Relaxed structures from a DFT study of gaseous Mn(MeCp)(CO)3; name: tricarbonyl(methylcyclopentadienyl)manganese

They can include metastable forms and fragments. An ion may have rearranged or come apart. Learned potentials proposed many of the starting structures.

The neutral form of Mn(MeCp)(CO)3 (9 C, 7 H, 1 Mn and 3 O atoms, singlet), relaxed in ωB97X-D3(BJ):
20
pbc="F F F"
Mn -0.631 0.35 0.579
C 1.377 -0.365 0.497
C 0.778 -0.539 -0.782
C 0.643 -1.835 -1.528
C 0.383 0.75 -1.254
C 0.765 1.717 -0.272
C 1.374 1.034 0.808
H 1.785 -1.162 1.118
H 1.539 -2.009 -2.145
H -0.231 -1.823 -2.196
H 0.536 -2.683 -0.837
H -0.098 0.956 -2.21
H 0.603 2.793 -0.337
H 1.768 1.491 1.715
C -1.781 -0.977 0.193
O -2.481 -1.842 -0.088
C -1.916 1.606 0.49
O -2.707 2.432 0.404
C -0.818 0.126 2.355
O -0.888 -0.02 3.491

The cation of Mn(MeCp)(CO)3 (9 C, 7 H, 1 Mn and 3 O atoms, charge +1, doublet), relaxed in ωB97X-D3(BJ):
20
pbc="F F F"
Mn -0.941 0.21 -0.139
C 1.006 1.065 -0.357
C 1.193 -0.258 0.136
C 1.931 -0.647 1.382
C 0.577 -1.146 -0.793
C 0.068 -0.378 -1.89
C 0.334 0.991 -1.62
H 1.357 1.975 0.132
H 2.991 -0.801 1.128
H 1.549 -1.586 1.805
H 1.882 0.141 2.146
H 0.54 -2.232 -0.696
H -0.426 -0.777 -2.776
H 0.082 1.836 -2.262
C -2.404 -0.991 -0.448
O -3.236 -1.723 -0.652
C -1.845 1.88 0.118
O -2.34 2.884 0.253
C -1.117 -0.121 1.712
O -1.2 -0.323 2.821
